Relaxed point defects in Ba3H2As4O14 (C2/c)

Each is one defect in a periodic cell, named by the atoms that it adds and removes. Nearby atoms may have rearranged, and its site needn't be the most stable one. Unless it was free, the lattice is the bulk crystal's, which may come from another functional.

One O vacancy (As24Ba18H12O83, charge +2), loosely relaxed in r2SCAN:
137
Lattice="-12.057 0 0.0506 -6.0285 12.5416 0.0253 4.0553 0 -13.8091" pbc="T T T"
O -6.518 10.517 -13.735
O -6.447 2.118 -13.621
O -0.468 6.273 -13.564
As -1.965 2.353 -13.334
As -7.993 6.525 -13.263
As -1.945 10.691 -13.269
O 2.799 2.064 -13.224
O -3.29 6.226 -13.196
O -9.324 10.435 -13.237
Ba 1.099 4.172 -13.065
Ba -4.951 8.366 -13.095
Ba -10.976 12.538 -13.042
O -2.023 0.785 -12.369
O -8.035 4.965 -12.293
O -1.966 9.113 -12.306
O -1.674 3.576 -12.225
O -7.686 7.768 -12.178
O -13.704 11.926 -12.123
O -5.281 4.621 -11.88
O 0.715 0.487 -11.85
O -11.276 8.767 -11.734
As -0.805 0.374 -11.196
As -6.78 4.52 -11.177
As -12.804 8.697 -11.091
O -5.018 1.577 -10.784
O -5.069 9.953 -10.79
H -5.806 2.199 -10.695
H -5.84 10.591 -10.672
O -11.026 5.817 -10.59
H -11.859 6.396 -10.533
O -7.187 3.076 -10.434
Ba -2.994 5.116 -10.365
O -1.153 7.266 -10.365
O -7.237 11.471 -10.432
Ba -9.035 0.923 -10.347
O 1.253 3.111 -10.311
O -4.781 7.3 -10.308
Ba -8.969 9.321 -10.307
O -10.828 11.458 -10.276
H -0.186 2.199 -10.03
H -6.121 6.358 -10.005
H -12.173 10.554 -9.964
O -0.935 1.552 -9.912
O -6.837 5.666 -9.861
O -12.908 9.883 -9.814
As -5.185 8.732 -9.552
As -5.172 0.358 -9.55
As -11.212 4.508 -9.46
O -6.681 0.519 -8.867
O -0.655 4.615 -8.819
O -6.68 8.854 -8.846
O -3.938 0.68 -8.365
O -4.222 3.476 -8.439
O -3.953 9.101 -8.377
O -4.264 11.912 -8.422
O -9.942 4.782 -8.255
O -9.265 7.493 -7.984
Ba -6.879 3.862 -7.72
Ba -13.266 8.263 -7.554
Ba -7.073 12.41 -7.616
As -3.964 2.213 -7.362
O -2.822 6.135 -7.447
O -8.762 10.332 -7.376
As -4.03 10.633 -7.368
O -8.762 2.015 -7.34
As -9.921 6.212 -7.192
O -11.552 10.2 -6.99
O 0.484 1.898 -6.95
O -5.636 6.104 -6.925
O -2.468 2.029 -6.667
O -14.587 10.438 -6.614
O -11.356 6.355 -6.377
As -10.039 1.841 -6.265
O -5.29 2.096 -6.332
As -4.076 6.011 -6.337
As -10.035 10.142 -6.301
O -5.341 10.499 -6.324
Ba -1.03 4.178 -6.177
Ba -7.026 8.388 -6.206
Ba -12.972 12.475 -6.248
O -8.651 5.562 -6.114
O -4.078 7.6 -5.405
O -10.161 11.717 -5.353
O -10.258 3.458 -5.344
O -3.721 4.791 -5.244
O -9.69 8.928 -5.193
O -9.626 0.729 -5.079
O -13.379 7.918 -4.887
O -7.404 12.086 -4.927
As -8.909 4.365 -4.788
O -7.527 3.443 -4.744
As -2.832 8.02 -4.257
As -8.906 12.196 -4.234
O -1.119 2.627 -3.877
O -13.384 11.094 -3.862
H -7.541 1.727 -3.82
H -1.891 1.994 -3.754
O -7.053 6.808 -3.81
H -14.143 10.39 -3.725
H -7.776 6.168 -3.581
O -6.821 1.139 -3.475
O -3.291 1.094 -3.518
O -15.3 9.469 -3.466
O -12.856 5.277 -3.38
O -9.278 5.261 -3.436
O -6.826 9.462 -3.396
Ba -5.134 11.612 -3.434
Ba -4.965 3.352 -3.331
Ba -11.105 7.491 -3.287
H -2.173 6.182 -3.121
H -8.249 10.362 -3.087
O -2.93 6.834 -2.986
O -8.988 11.021 -2.945
As -1.186 3.855 -2.64
As -7.201 8.056 -2.586
As -13.447 12.267 -2.61
O -14.947 12.415 -1.962
O -2.681 3.769 -1.923
O -8.72 7.916 -1.936
O -0.285 0.679 -1.565
O -12.431 9.117 -1.62
O -11.984 3.472 -1.454
O -6.319 4.892 -1.543
O -12.175 11.944 -1.503
O -5.983 7.689 -1.401
Ba -3.007 0.137 -0.707
Ba -9.066 4.302 -0.743
O -4.721 2.237 -0.584
Ba -15.141 8.439 -0.625
O -10.767 6.413 -0.538
As -12.113 10.337 -0.519
O -16.768 10.582 -0.481
As -12.033 1.931 -0.442
As -6.037 6.118 -0.431
O -7.53 2.197 -0.219
O -13.567 6.362 -0.113
O -7.523 10.534 -0.114

One Ba vacancy (As24Ba17H12O84, charge -2), loosely relaxed in r2SCAN:
137
Lattice="-12.057 0 0.0506 -6.0285 12.5416 0.0253 4.0553 0 -13.8091" pbc="T T T"
O -6.463 2.017 -13.694
O -0.441 6.23 -13.643
O -6.479 10.383 -13.636
O 2.763 2.007 -13.31
As -1.953 2.309 -13.25
O -3.263 6.182 -13.258
As -1.966 10.676 -13.258
As -7.999 6.463 -13.214
O -9.293 10.361 -13.239
Ba 1.097 4.119 -13.076
Ba -4.952 8.272 -13.041
Ba -10.959 12.479 -13.022
O -1.999 0.743 -12.28
O -8.046 4.921 -12.253
O -2.007 9.115 -12.285
O -1.677 3.559 -12.171
O -7.714 7.728 -12.148
O -13.728 11.925 -12.132
O 0.754 0.419 -11.821
O -5.314 4.657 -11.787
O -11.316 8.782 -11.785
As -0.753 0.329 -11.134
As -6.811 4.478 -11.075
As -12.82 8.706 -11.087
O -5.079 9.868 -10.763
O -5.036 1.547 -10.749
H -5.868 2.161 -10.689
O -11.132 5.733 -10.75
O -7.187 2.94 -10.579
H -11.887 6.381 -10.618
H -5.82 10.528 -10.627
O -1.2 7.29 -10.373
O -7.215 11.438 -10.368
O 1.242 3.114 -10.304
Ba -3.03 5.11 -10.269
O -4.783 7.254 -10.262
Ba -9.021 9.268 -10.26
O -10.761 11.453 -10.255
Ba -9.012 0.998 -10.183
H -0.106 2.192 -10.004
H -12.134 10.569 -9.977
O -0.849 1.522 -9.87
O -7.002 5.608 -9.787
H -6.245 6.236 -9.834
O -12.896 9.922 -9.843
As -5.153 0.34 -9.502
As -11.235 4.537 -9.479
As -5.193 8.671 -9.492
O -6.681 0.357 -8.866
O -0.716 4.577 -8.91
O -6.709 8.82 -8.833
O -10.388 7.726 -8.458
O -4.393 11.856 -8.497
O -3.995 3.519 -8.387
O -3.942 0.709 -8.319
O -10.061 4.94 -8.282
O -3.963 9.091 -8.33
Ba -7.055 12.442 -7.563
O -8.819 1.874 -7.52
O -2.671 6.218 -7.491
Ba -13.101 8.352 -7.528
O -8.756 10.324 -7.384
As -4.029 10.666 -7.375
As -3.914 2.272 -7.296
As -10.096 6.502 -7.332
O -5.486 6.358 -7.201
O 0.461 2.036 -7.05
O -11.565 10.47 -6.98
O -14.545 10.575 -6.701
O -2.404 2.002 -6.624
As -4.022 6.082 -6.494
O -8.658 6.438 -6.537
As -10.048 1.889 -6.393
O -11.452 6.406 -6.327
As -10.055 10.269 -6.315
O -5.291 10.524 -6.275
Ba -7.017 0.249 -6.191
O -5.141 2.11 -6.183
Ba -0.98 4.234 -6.248
Ba -6.97 8.341 -6.178
O -10.067 3.461 -5.443
O -3.709 4.865 -5.376
O -4.023 7.645 -5.444
O -10.038 11.84 -5.367
O -9.77 0.688 -5.242
O -9.796 9.056 -5.193
O -7.295 3.657 -4.903
O -7.295 12.104 -4.871
O -13.349 7.984 -4.849
As -8.81 3.843 -4.299
As -2.822 8.033 -4.264
As -8.808 12.219 -4.205
O -1.114 2.671 -3.914
O -7.118 6.799 -3.858
O -13.173 11.049 -3.891
H -1.854 2.004 -3.769
H -7.907 6.157 -3.766
H -13.907 10.38 -3.751
Ba -5.015 3.281 -3.582
O -9.221 5.28 -3.528
Ba -11.03 7.389 -3.464
Ba -4.988 11.601 -3.467
O -6.796 1.115 -3.351
O -3.19 1.097 -3.448
O -12.843 5.292 -3.367
O -6.821 9.438 -3.37
O -15.29 9.453 -3.425
H -8.262 2.023 -3.081
H -2.167 6.182 -3.134
H -8.178 10.352 -3.084
O -9.009 2.67 -2.996
O -2.928 6.824 -3.006
O -8.922 11.014 -2.947
As -1.205 3.867 -2.654
As -7.232 8.006 -2.614
As -13.25 12.219 -2.601
O -2.713 3.79 -1.967
O -8.738 7.917 -1.921
O -14.747 12.109 -1.893
O -0.307 0.633 -1.643
O -6.299 4.801 -1.576
O -12.351 8.989 -1.581
O -12.016 3.452 -1.46
O -5.98 7.615 -1.467
O -11.998 11.786 -1.465
Ba -3.052 0.066 -0.689
Ba -9.08 4.25 -0.697
Ba -15.102 8.425 -0.664
As -12.056 1.876 -0.509
O -4.705 2.171 -0.487
As -6.014 6.05 -0.498
O -10.76 6.354 -0.474
As -12.054 10.228 -0.493
O -16.783 10.542 -0.46
O -7.53 2.137 -0.101
O -13.571 6.323 -0.088
O -7.543 10.498 -0.102

One Ba vacancy (As24Ba17H12O84, charge -1, atomic moments summing to 0.8 μB), loosely relaxed in r2SCAN:
137
Lattice="-12.057 0 0.0506 -6.0285 12.5416 0.0253 4.0553 0 -13.8091" pbc="T T T"
O -6.462 2.02 -13.687
O -0.441 6.228 -13.638
O -6.477 10.389 -13.63
O 2.767 2.003 -13.294
As -1.955 2.313 -13.264
As -1.961 10.676 -13.266
O -3.256 6.18 -13.234
As -7.996 6.467 -13.222
O -9.289 10.363 -13.222
Ba 1.109 4.118 -13.076
Ba -4.951 8.274 -13.042
Ba -10.957 12.483 -13.033
O -1.998 0.748 -12.292
O -8.039 4.924 -12.26
O -1.998 9.112 -12.295
O -1.665 3.558 -12.182
O -7.706 7.73 -12.155
O -13.72 11.922 -12.136
O 0.749 0.428 -11.817
O -5.312 4.661 -11.78
O -11.309 8.785 -11.781
As -0.761 0.337 -11.137
As -6.813 4.482 -11.075
As -12.816 8.712 -11.092
O -5.08 9.874 -10.761
O -5.045 1.554 -10.749
H -5.879 2.17 -10.692
O -11.131 5.731 -10.745
O -7.188 2.944 -10.573
H -11.881 6.386 -10.614
H -5.821 10.535 -10.628
O -1.19 7.295 -10.373
O -7.217 11.445 -10.368
O 1.236 3.105 -10.294
Ba -3.007 5.144 -10.345
O -4.776 7.257 -10.256
Ba -9.005 9.28 -10.297
Ba -9.008 0.993 -10.223
O -10.768 11.458 -10.247
H -0.12 2.19 -9.999
H -12.137 10.57 -9.974
O -0.865 1.525 -9.867
O -7.005 5.611 -9.784
H -6.252 6.241 -9.834
O -12.9 9.924 -9.844
As -5.175 0.345 -9.511
As -11.243 4.531 -9.483
As -5.194 8.675 -9.495
O -0.714 4.594 -8.89
O -6.69 0.369 -8.849
O -6.705 8.815 -8.822
O -10.362 7.719 -8.471
O -4.373 11.862 -8.491
O -4.009 3.543 -8.379
O -3.949 0.723 -8.327
O -10.054 4.926 -8.285
O -3.963 9.09 -8.328
Ba -7.027 12.415 -7.578
O -8.827 1.872 -7.508
O -2.696 6.219 -7.476
Ba -13.104 8.357 -7.539
As -10.087 6.485 -7.366
O -8.753 10.336 -7.384
As -4.022 10.662 -7.377
As -3.92 2.257 -7.325
O -5.497 6.343 -7.195
O 0.451 2.056 -7.047
O -11.566 10.457 -6.981
O -14.543 10.561 -6.692
O -2.412 2.016 -6.633
As -4.032 6.079 -6.461
O -8.646 6.41 -6.545
As -10.061 1.903 -6.383
O -11.411 6.405 -6.321
As -10.052 10.263 -6.318
O -5.289 10.524 -6.28
Ba -7.027 0.21 -6.186
O -5.138 2.118 -6.189
Ba -0.966 4.258 -6.219
Ba -6.983 8.384 -6.166
O -10.057 3.467 -5.444
O -3.737 4.842 -5.368
O -4.046 7.627 -5.429
O -10.05 11.831 -5.367
O -9.777 0.683 -5.255
O -9.782 9.036 -5.209
O -7.274 3.663 -4.909
O -13.36 7.954 -4.868
O -7.305 12.101 -4.884
As -8.789 3.842 -4.301
As -2.823 8.022 -4.261
As -8.814 12.21 -4.206
O -1.114 2.667 -3.914
O -7.114 6.807 -3.866
O -13.167 11.034 -3.886
H -1.857 2.002 -3.769
H -7.898 6.159 -3.769
H -13.903 10.37 -3.749
O -3.196 1.095 -3.462
Ba -5.029 3.274 -3.492
O -9.213 5.28 -3.543
O -6.795 1.103 -3.365
O -12.842 5.286 -3.37
Ba -11.037 7.402 -3.418
O -15.294 9.445 -3.435
O -6.822 9.439 -3.367
Ba -4.999 11.601 -3.438
H -8.253 2.019 -3.088
H -2.165 6.176 -3.131
H -8.179 10.349 -3.08
O -8.998 2.669 -3.003
O -2.93 6.814 -3.005
O -8.927 11.009 -2.947
As -1.203 3.862 -2.651
As -7.232 8.005 -2.612
As -13.247 12.212 -2.602
O -2.711 3.789 -1.966
O -8.738 7.913 -1.922
O -14.748 12.109 -1.902
O -0.31 0.637 -1.636
O -6.312 4.809 -1.568
O -12.357 8.996 -1.571
O -12.018 3.45 -1.455
O -5.986 7.615 -1.459
O -12.002 11.789 -1.457
Ba -3.05 0.069 -0.682
Ba -9.087 4.251 -0.69
Ba -15.101 8.424 -0.656
As -12.055 1.875 -0.497
O -4.714 2.18 -0.511
As -6.016 6.053 -0.486
O -10.762 6.359 -0.49
As -12.054 10.232 -0.481
O -16.783 10.545 -0.476
O -7.533 2.144 -0.111
O -13.568 6.324 -0.092
O -7.54 10.498 -0.108

One H vacancy (As24Ba18H11O84, charge -1), loosely relaxed in r2SCAN:
137
Lattice="-12.057 0 0.0506 -6.0285 12.5416 0.0253 4.0553 0 -13.8091" pbc="T T T"
O -6.515 2.059 -13.557
O -0.451 6.235 -13.631
O -6.488 10.376 -13.568
As -1.953 10.681 -13.279
O 2.729 1.974 -13.214
As -1.955 2.317 -13.242
O -3.256 6.183 -13.2
As -7.996 6.474 -13.243
O -9.304 10.349 -13.186
Ba 1.087 4.118 -13.098
Ba -4.937 8.279 -13.07
Ba -10.948 12.502 -13.078
O -2.005 0.741 -12.285
O -8.045 4.919 -12.26
O -1.987 9.111 -12.315
O -7.697 7.712 -12.152
O -1.625 3.544 -12.148
O -13.707 11.913 -12.134
O 0.738 0.409 -11.814
O -5.294 4.612 -11.811
O -11.309 8.78 -11.766
As -0.77 0.33 -11.132
As -6.794 4.512 -11.117
As -12.822 8.708 -11.094
O -5.093 1.537 -10.789
O -11.146 5.719 -10.764
O -5.092 9.887 -10.776
H -5.852 2.185 -10.66
H -11.895 6.375 -10.629
H -5.84 10.543 -10.641
O -7.213 3.084 -10.358
O -1.202 7.289 -10.38
Ba -9.011 0.955 -10.295
O 1.238 3.098 -10.309
Ba -2.99 5.126 -10.344
O -4.774 7.266 -10.268
Ba -9.007 9.31 -10.309
O -7.218 11.448 -10.341
O -10.799 11.456 -10.256
H -0.119 2.187 -10.006
H -6.155 6.353 -9.966
H -12.167 10.562 -9.97
O -0.873 1.534 -9.876
O -6.905 5.701 -9.844
O -12.927 9.916 -9.841
As -5.191 0.343 -9.522
As -11.242 4.524 -9.498
As -5.192 8.693 -9.509
O -0.691 4.617 -8.864
O -6.699 0.422 -8.839
O -6.702 8.785 -8.831
O -4.278 3.563 -8.486
O -10.377 7.744 -8.492
O -4.316 11.888 -8.506
O -3.948 0.757 -8.377
O -10.003 4.945 -8.353
O -3.957 9.101 -8.354
Ba -7.055 12.482 -7.559
O -8.759 1.995 -7.504
Ba -7.103 4.124 -7.494
Ba -13.091 8.322 -7.537
As -3.992 2.32 -7.399
O -2.697 6.196 -7.434
As -10.047 6.517 -7.396
O -8.736 10.355 -7.416
As -4.006 10.677 -7.392
O 0.495 2.077 -7.15
O -5.516 6.235 -7.039
O -11.547 10.433 -6.987
O -8.508 6.391 -6.783
O -2.476 2.149 -6.732
O -14.538 10.52 -6.692
As -10.044 1.921 -6.417
As -3.997 6.059 -6.38
O -5.289 2.195 -6.343
O -11.329 6.394 -6.317
As -10.023 10.256 -6.34
O -5.293 10.545 -6.324
Ba -0.917 4.243 -6.178
Ba -6.995 0.114 -6.133
Ba -6.961 8.439 -6.136
O -10.058 3.464 -5.479
O -9.788 0.624 -5.382
O -4.048 7.615 -5.39
O -10.026 11.823 -5.383
O -3.714 4.81 -5.3
O -9.735 9.012 -5.254
O -7.393 3.614 -4.851
O -13.365 7.934 -4.858
O -7.288 12.119 -4.884
As -2.819 8.019 -4.228
As -8.802 12.208 -4.209
As -8.909 3.724 -4.134
O -1.081 2.635 -3.867
O -7.159 6.793 -3.878
H -7.974 6.129 -3.787
O -13.138 10.952 -3.839
H -1.845 1.984 -3.746
H -13.897 10.331 -3.675
O -9.196 5.319 -3.591
O -6.489 0.957 -3.464
O -3.173 1.095 -3.468
Ba -5.089 3.228 -3.438
Ba -11.022 7.396 -3.41
O -15.315 9.432 -3.404
O -6.812 9.438 -3.366
Ba -4.953 11.7 -3.427
O -12.841 5.263 -3.324
H -2.153 6.163 -3.106
H -8.144 10.348 -3.086
O -2.915 6.807 -2.977
O -8.907 10.999 -2.96
O -9.259 2.663 -2.913
As -1.22 3.838 -2.616
As -7.24 7.995 -2.631
As -13.164 12.215 -2.623
O -2.746 3.76 -1.972
O -8.744 7.937 -1.928
O -14.678 12.171 -1.94
O -0.304 0.641 -1.559
O -6.318 4.803 -1.538
O -6.005 7.605 -1.461
O -12.351 8.963 -1.508
O -12.092 3.463 -1.35
O -11.99 11.761 -1.404
Ba -3.086 0.05 -0.69
Ba -9.104 4.204 -0.744
Ba -15.12 8.426 -0.639
O -4.73 2.18 -0.508
As -6.032 6.06 -0.47
O -10.765 6.348 -0.504
O -16.775 10.564 -0.489
As -12.084 1.883 -0.416
As -12.059 10.22 -0.436
O -7.542 2.173 -0.059
O -13.578 6.318 -0.082
O -7.537 10.512 -0.107

One As vacancy (As23Ba18H12O84, charge -5), loosely relaxed in r2SCAN:
137
Lattice="-12.057 0 0.0506 -6.0285 12.5416 0.0253 4.0553 0 -13.8091" pbc="T T T"
O -6.486 2.053 -13.669
O -6.474 10.38 -13.717
O -0.467 6.265 -13.644
O 2.725 2.086 -13.309
As -1.985 2.223 -13.313
O -3.279 6.218 -13.258
As -7.983 6.441 -13.279
O -9.301 10.35 -13.329
As -1.911 10.671 -13.267
Ba -4.949 8.317 -13.035
Ba -10.952 12.493 -13.044
Ba 1.03 4.133 -12.915
O -2.01 0.622 -12.449
O -1.902 9.077 -12.378
O -7.981 4.88 -12.343
O -1.78 3.489 -12.237
O -7.718 7.714 -12.22
O -13.631 11.9 -12.138
O 0.72 0.288 -11.908
O -5.249 4.514 -11.865
O -11.243 8.629 -11.794
As -0.794 0.184 -11.216
As -6.753 4.455 -11.158
As -12.766 8.612 -11.127
O -5.12 1.492 -10.736
O -4.938 9.814 -10.709
H -5.751 10.402 -10.651
H -5.925 2.107 -10.603
O -7.192 11.21 -10.581
O -7.207 3.01 -10.467
O -11.034 5.272 -10.479
O 0.977 2.866 -10.436
O -4.937 7.15 -10.442
O -1.313 7.292 -10.396
O -10.496 11.464 -10.352
H 0.192 2.173 -10.251
Ba -2.973 5.13 -10.315
H -11.478 6.098 -10.226
Ba -8.925 9.21 -10.237
H -6.04 6.372 -10.14
H -12.064 10.51 -10.058
O -0.96 1.332 -10.002
O -6.846 5.666 -9.942
O -12.806 9.871 -9.922
Ba -9.041 0.886 -9.787
As -5.092 0.23 -9.53
As -5.065 8.561 -9.46
As 0.611 4.035 -9.115
O -6.63 8.69 -8.867
O -12.626 12.479 -8.922
O -0.862 4.843 -8.847
O -10.433 7.674 -8.646
O -4.321 3.552 -8.531
O -3.828 8.671 -8.385
O -3.989 0.761 -8.285
O -10.106 4.872 -8.131
O -4.387 11.939 -8.064
O 0.428 2.772 -7.952
O -8.199 1.878 -7.766
Ba -0.798 0.282 -7.561
Ba -7.346 4.103 -7.578
Ba -13.286 8.399 -7.592
As -10.141 6.517 -7.456
As -4.01 2.378 -7.385
O -8.623 10.476 -7.406
O -2.714 6.13 -7.288
O -11.452 10.378 -7.042
O -5.553 6.115 -6.892
O -8.609 6.525 -6.79
O -2.482 2.253 -6.731
O -14.535 10.448 -6.561
As -3.938 11.291 -6.554
As -9.94 10.32 -6.367
Ba -7.073 0.311 -6.286
As -4.023 6.024 -6.257
O -11.389 6.61 -6.316
O -5.237 2.31 -6.245
Ba -0.841 4.326 -6.169
Ba -6.872 8.437 -6.211
O -5.3 10.475 -5.941
O -10.032 11.899 -5.404
O -4.089 7.615 -5.311
O -15.719 12.506 -5.321
O -9.611 9.144 -5.211
O -10.458 3.83 -5.118
O -3.706 4.852 -5.098
O -7.54 3.711 -4.898
O -13.378 7.957 -4.854
O -7.301 12.365 -4.876
As -9.072 3.893 -4.249
As -2.825 8.066 -4.216
As -8.826 12.328 -4.237
O -1.216 2.749 -3.871
O -7.24 6.832 -3.863
O -13.11 11.037 -3.894
H -13.898 10.428 -3.825
H -1.984 2.115 -3.735
H -8.068 6.064 -3.613
Ba -10.984 7.432 -3.573
O -3.3 1.167 -3.456
Ba -5.13 3.28 -3.482
O -6.846 1.144 -3.379
O -15.28 9.491 -3.392
O -6.851 9.486 -3.362
O -9.079 5.344 -3.295
O -12.877 5.372 -3.264
Ba -5.076 11.596 -3.339
H -8.15 10.418 -3.151
H -8.34 2.066 -3.096
H -2.135 6.238 -3.064
O -9.128 2.652 -2.971
O -8.875 11.107 -2.99
O -2.907 6.879 -2.937
As -7.29 8.036 -2.652
As -1.265 3.93 -2.595
As -13.266 12.233 -2.645
O -2.759 3.837 -1.885
O -8.783 8.025 -1.917
O -14.75 12.112 -1.917
O -12.332 8.988 -1.653
O -0.339 0.682 -1.601
O -6.311 4.839 -1.571
O -12.028 3.486 -1.464
O -6.029 7.648 -1.486
O -11.999 11.807 -1.514
Ba -3.024 0.094 -0.678
Ba -9.053 4.242 -0.692
O -4.734 2.18 -0.561
Ba -15.085 8.43 -0.644
As -12.05 10.238 -0.569
As -12.082 1.936 -0.481
As -6.037 6.104 -0.509
O -10.744 6.351 -0.537
O -16.756 10.554 -0.516
O -7.547 2.08 -0.218
O -13.571 6.287 -0.111
O -7.497 10.517 -0.103

One As vacancy (As23Ba18H12O84, charge -4, atomic moments summing to 0.8 μB), loosely relaxed in r2SCAN:
137
Lattice="-12.057 0 0.0506 -6.0285 12.5416 0.0253 4.0553 0 -13.8091" pbc="T T T"
O -6.5 2.023 -13.663
O -6.48 10.369 -13.697
O -0.477 6.253 -13.636
O 2.728 2.033 -13.273
As -1.982 2.221 -13.317
O -3.286 6.204 -13.25
As -7.991 6.435 -13.257
O -9.308 10.341 -13.301
As -1.937 10.671 -13.259
Ba -4.954 8.308 -13.036
Ba -10.955 12.482 -13.043
Ba 1.031 4.125 -12.929
O -1.99 0.615 -12.453
O -1.926 9.092 -12.351
O -7.994 4.869 -12.318
O -1.774 3.48 -12.234
O -7.723 7.707 -12.201
O -13.689 11.905 -12.118
O 0.735 0.272 -11.889
O -5.262 4.494 -11.852
O -11.269 8.686 -11.765
As -0.793 0.185 -11.212
As -6.762 4.454 -11.137
As -12.79 8.645 -11.094
O -5.083 1.542 -10.771
O -4.932 9.817 -10.704
H -5.896 2.151 -10.642
H -5.751 10.393 -10.65
O -7.203 11.219 -10.574
O -11.033 5.252 -10.478
O 1.007 2.844 -10.419
O -7.207 3.003 -10.431
O -4.94 7.146 -10.43
O -1.305 7.311 -10.363
Ba -2.955 5.136 -10.321
O -10.636 11.477 -10.286
H 0.204 2.17 -10.242
H -11.488 6.072 -10.225
Ba -8.933 9.224 -10.229
Ba -9.097 0.759 -10.104
H -6.013 6.378 -10.132
O -0.934 1.356 -10.014
H -12.075 10.537 -10.03
O -6.831 5.669 -9.924
O -12.847 9.922 -9.903
As -5.116 0.324 -9.525
As -5.069 8.561 -9.453
As 0.642 4.023 -9.101
O -6.642 0.27 -8.89
O -6.639 8.689 -8.875
O -0.839 4.811 -8.832
O -10.42 7.679 -8.616
O -4.337 3.576 -8.508
O -3.835 8.679 -8.374
O -3.959 0.796 -8.313
O -4.338 11.982 -8.175
O -10.053 4.864 -8.148
O 0.481 2.77 -7.922
O -8.345 1.788 -7.788
Ba -0.776 0.3 -7.574
Ba -7.269 4.186 -7.575
Ba -13.28 8.374 -7.59
As -4.018 2.388 -7.377
As -10.1 6.506 -7.45
O -8.635 10.492 -7.427
O -2.71 6.121 -7.281
O -11.467 10.416 -7.059
O -5.548 6.138 -6.903
O -8.556 6.508 -6.802
O -2.498 2.265 -6.703
As -3.904 11.335 -6.657
O -14.5 10.486 -6.648
As -9.947 10.323 -6.391
O -5.291 2.279 -6.289
As -4.023 6.028 -6.254
O -11.341 6.579 -6.303
Ba -6.967 0.153 -6.178
Ba -6.855 8.477 -6.215
Ba -0.826 4.342 -6.142
O -5.286 10.556 -6.04
O -9.645 0.021 -5.46
O -10.041 11.891 -5.407
O -4.084 7.614 -5.308
O -9.627 9.134 -5.25
O -10.455 3.77 -5.12
O -3.741 4.837 -5.107
O -7.548 3.673 -4.944
O -13.374 7.96 -4.852
O -7.309 12.346 -4.887
As -9.064 3.875 -4.259
As -2.819 8.061 -4.211
As -8.832 12.316 -4.239
O -1.212 2.737 -3.865
O -7.234 6.833 -3.869
O -13.12 11.01 -3.86
H -13.904 10.393 -3.773
H -1.98 2.105 -3.733
H -8.065 6.061 -3.632
Ba -10.983 7.43 -3.555
O -3.307 1.154 -3.461
Ba -5.132 3.282 -3.451
O -6.825 1.112 -3.386
O -15.281 9.49 -3.395
O -6.836 9.491 -3.356
Ba -5.041 11.623 -3.408
O -9.059 5.333 -3.323
O -12.878 5.363 -3.251
H -8.317 2.057 -3.099
H -2.132 6.236 -3.052
H -8.135 10.414 -3.149
O -9.1 2.647 -2.967
O -8.88 11.088 -3.001
O -2.904 6.879 -2.93
As -7.282 8.035 -2.654
As -1.273 3.92 -2.59
As -13.262 12.22 -2.618
O -2.77 3.825 -1.887
O -8.778 8.02 -1.924
O -14.759 12.116 -1.913
O -0.356 0.67 -1.616
O -6.324 4.835 -1.57
O -12.346 8.981 -1.633
O -6.033 7.647 -1.475
O -12.007 11.799 -1.481
O -12.054 3.469 -1.437
Ba -3.056 0.075 -0.693
Ba -9.062 4.227 -0.682
O -4.735 2.178 -0.57
Ba -15.105 8.428 -0.621
As -12.096 1.907 -0.476
As -6.046 6.098 -0.504
O -10.756 6.339 -0.521
As -12.057 10.22 -0.541
O -16.764 10.574 -0.484
O -7.545 2.07 -0.216
O -13.578 6.281 -0.089
O -7.517 10.52 -0.103
